Relaxed point defects in Sc3In2Te6 (C2/m)

Each is one defect in a periodic cell, named by the atoms that it adds and removes. Nearby atoms may have rearranged, and its site needn't be the most stable one. Unless it was free, the lattice is the bulk crystal's, which may come from another functional.

One Te vacancy (In10Sc15Te29), relaxed in r2SCAN+rVV10:
54
Lattice="-9.655 0 7.5022 0 12.5054 0 1.2472 -31.2636 -14.9972" pbc="T T T"
Sc 1.229 -22.867 -14.938
In -0.036 -20.842 -11.215
Te -2.258 -16.7 -9.335
Te -6.049 -22.924 -9.154
Te -2.437 -20.844 -9.184
Te -2.443 -12.501 -9.136
Te -6.078 -27.162 -9.012
Te -6.099 -18.704 -8.986
Sc -4.49 -16.669 -7.686
Sc -4.836 -25.003 -7.477
Sc -4.834 -20.889 -7.482
Sc -1.177 -18.76 -7.529
Sc -1.167 -14.636 -7.548
Sc -1.219 -10.38 -7.501
Te -3.629 -18.735 -5.87
Te -3.593 -14.616 -5.863
Te -0.011 -12.516 -5.895
Te -7.232 -24.991 -5.795
Te -7.242 -20.77 -5.751
Te -3.625 -10.424 -5.801
Te -0.005 -8.323 -5.839
Te 0.015 -4.175 -5.84
In -8.425 -16.692 -4.179
In -2.443 -4.192 -3.84
In -5.931 -14.589 -3.724
In -6.021 -10.392 -3.69
In -2.413 -8.352 -3.74
Te -8.47 -14.61 -1.738
Te -8.462 -10.42 -1.69
Te -8.437 -6.252 -1.702
Te -1.27 -2.142 -1.707
Te -4.822 -0.007 -1.664
Te -4.808 -8.344 -1.626
Te -4.795 -4.203 -1.644
Te -1.251 6.334 -1.648
Te -1.175 2.109 -1.496
Sc -7.254 -12.524 -0.037
Sc -7.246 -8.377 -0.006
Sc -7.237 -4.122 -0.02
Sc -3.648 -2.119 0.041
Sc -0.19 -0.183 -0.046
Sc -0.152 4.37 -0.023
Sc -3.632 2.126 0.092
Sc -3.632 6.234 0.074
Te -6.061 -6.248 1.648
Te -6.047 -2.082 1.678
Te -2.425 0.007 1.742
Te -6.078 2.063 1.68
Te -2.439 8.342 1.729
Te -2.388 4.155 1.781
In -8.449 -2.048 3.737
In -8.482 2.064 3.771
In -4.879 4.18 3.763
In -4.875 8.3 3.764
